Relaxed surfaces of AgInSe2 (R-3m)

Miller indices refer to the conventional cell with roughly a = 4.0 Å, c = 20.0 Å. A slab's termination, or an adsorbate's site, needn't be the most stable one. Unless it was free, the lattice is the bulk crystal's, which may come from another functional.

A (10-11) slab (10 Ag, 10 In and 20 Se atoms), relaxed in r2SCAN:
40
Lattice="7.0143 0 0 2.2403 7.605 0 0 0 31.3148" pbc="T T F"
Se 3.39 0.596 7.252
Se 3.813 4.589 7.493
Ag 1.102 0.71 8.223
In 5.492 6.106 8.817
In 4.494 2.456 8.852
Ag 1.991 5.701 8.932
Se 6.984 4.113 9.667
Se 6.16 0.516 9.784
Ag 1.265 1.744 10.859
Se 3.588 2.897 11.309
Se 4.783 6.78 11.328
In 5.932 4.482 12.209
In 4.666 0.627 12.315
Se 6.908 2.115 13.215
Se 8.097 5.942 13.23
Ag 2.286 3.467 13.978
Ag 3.404 7.229 13.982
Se 3.458 0.992 14.744
Se 4.649 4.775 14.685
In 5.747 2.439 15.657
In 6.868 6.242 15.657
Se 6.845 0.104 16.63
Se 8.037 3.887 16.571
Ag 2.194 1.412 17.337
Ag 3.317 5.254 17.332
Se 4.586 2.764 18.1
Se 5.638 6.542 18.085
In 6.829 4.252 19
In 5.562 0.397 19.105
Se 0.892 1.982 20.006
Se 1.938 5.704 19.987
Ag 3.216 3.134 20.456
Se 5.334 4.363 21.531
Se 4.511 0.766 21.647
Ag 4.73 6.783 22.383
In 7.001 2.423 22.462
In 8.243 6.378 22.498
Ag 3.379 4.169 23.091
Se 0.668 0.29 23.822
Se 8.104 4.283 24.063

A (10-11) slab (5 Ag, 5 In and 10 Se atoms), relaxed in r2SCAN with the first 10 atoms held:
20
Lattice="3.9641 0 0 -1.982 6.7284 0 0 0 30.4814" pbc="T T F"
Se 0 2.483 11.416
In 1.982 4.24 12.274
Se 0 5.997 13.132
Ag 0 1.168 13.966
Se 1.982 3.067 14.799
In 0 4.824 15.657
Se 1.982 6.581 16.515
Ag 1.982 1.752 17.349
Se 0 3.651 18.182
In 1.982 5.408 19.04
Se 1.982 2.377 7.425
Ag 0 0.782 8.321
In 0 3.597 8.916
Se 1.982 5.374 9.664
Ag 1.982 0.561 10.647
Se 1.982 0.473 19.785
Ag 0 2.315 21.224
Se 1.982 4.239 21.54
In 0 6.157 22.291
Se 0 0.754 23.396

A (10-14) slab (6 Ag, 6 In and 12 Se atoms), relaxed in r2SCAN:
24
Lattice="3.9641 0 0 0 8.0569 0 0 0 28.6078" pbc="T T F"
Se 3.443 4.516 6.53
Se 0.336 0.327 7.207
Ag 2.142 2.266 7.299
In 1.558 6.088 7.398
Ag 0.046 3.748 9.078
In 0.051 0.083 9.984
Se 2.036 6.176 9.988
Se 1.948 2.144 10.155
Se 3.914 0.147 12.712
In 1.98 2.179 12.899
Se 0.019 4.143 13.014
Ag 1.975 6.186 12.968
Se 1.96 1.965 15.586
Ag 0.004 7.979 15.632
In 3.963 3.929 15.701
Se 2.03 5.961 15.888
Se 0.032 3.964 18.445
In 1.929 6.025 18.616
Se 3.908 7.989 18.612
Ag 1.933 2.36 19.522
In 0.421 0.02 21.202
Ag 3.801 3.842 21.301
Se 1.643 5.781 21.393
Se 2.5 1.592 22.07

A (21-34) slab (9 Ag, 9 In and 18 Se atoms), relaxed in r2SCAN with the first 12 atoms held:
36
Lattice="7.0143 0 0 2.2403 10.2459 0 0 0 24.4806" pbc="T T F"
Ag 0 0 10.985
Se 5.752 2.576 11.003
In 4.627 5.123 10.985
Se 3.502 7.669 10.967
Se 2.382 1.013 12.222
Ag 1.12 3.589 12.24
In 5.747 8.712 12.24
Se 6.873 6.166 12.259
In 4.627 2.056 13.496
Se 3.502 4.602 13.478
Ag 2.24 7.179 13.496
Se 7.993 9.755 13.514
Se 5.481 2.65 6.44
Se 2.811 6.709 6.497
In 4.013 4.532 7.324
Se 1.651 0.296 7.908
Ag 7.376 3.567 7.939
Ag 8.136 7.295 8.32
Ag 6.083 1.053 8.427
In 4.158 8.021 8.394
Se 5.854 5.946 8.657
Se 2.476 3.824 9.396
In 3.292 1.29 9.74
Se 7.074 9.271 9.765
In 5.963 5.888 14.74
Se 4.421 8.154 14.715
Se 6.779 3.355 15.085
Se 3.4 1.233 15.824
Ag 3.171 6.126 16.053
In 7.337 9.403 16.086
Ag 3.358 10.13 16.161
Ag 1.878 3.611 16.542
Se 7.603 6.883 16.573
In 5.242 2.647 17.156
Se 6.443 0.47 17.983
Se 3.774 4.528 18.04

A (10-17) slab (14 Ag, 14 In and 28 Se atoms), relaxed in r2SCAN with the first 26 atoms held:
56
Lattice="7.9281 0 0 -1.982 10.3984 0 0 0 29.7229" pbc="T T F"
Ag 0 5.289 11.578
Ag 3.964 5.289 11.578
Se 1.982 3.305 12.181
Se 5.946 3.305 12.181
In 0 1.412 12.672
In 3.964 1.412 12.672
Se 0 9.918 13.164
Se 3.964 9.918 13.164
Ag 1.982 7.934 13.767
Ag 5.946 7.934 13.767
Se 0 5.949 14.37
Se 3.964 5.949 14.37
In 1.982 4.057 14.861
In 5.946 4.057 14.861
Se 0 2.164 15.353
Se 3.964 2.164 15.353
Ag 1.982 0.18 15.956
Ag 5.946 0.18 15.956
Se 1.982 8.594 16.559
Se 5.946 8.594 16.559
In 0 6.701 17.05
In 3.964 6.701 17.05
Se 1.982 4.809 17.542
Se 5.946 4.809 17.542
Ag 0 2.824 18.145
Ag 3.964 2.824 18.145
Se 4.071 7.804 7.112
Se 0.134 8.241 7.71
Ag 4.804 9.942 8.196
In 5.999 6.566 8.349
In 1.982 6.491 8.416
Se -0.303 4.606 8.8
Se 3.69 4.568 8.859
Ag 2.016 2.707 9.349
Ag 5.882 2.704 9.383
Se 0.317 0.84 9.831
Se 4.212 0.662 9.903
In 0.014 9.199 10.282
In 3.806 9.074 10.682
Se 5.839 7.414 10.937
Se 1.845 7.311 11.025
Se 6.083 0.802 18.698
Se 2.089 0.699 18.786
In 2.141 9.437 19.04
In 5.932 9.313 19.441
Se 3.716 7.452 19.82
Se -0.317 7.274 19.892
Ag 2.046 5.41 20.339
Ag 5.912 5.407 20.374
Se 0.303 3.507 20.923
Se 4.238 3.545 20.864
In 5.946 1.622 21.307
In 1.929 1.548 21.373
Ag 1.142 8.57 21.527
Se 5.812 10.271 22.013
Se 3.858 0.31 22.611
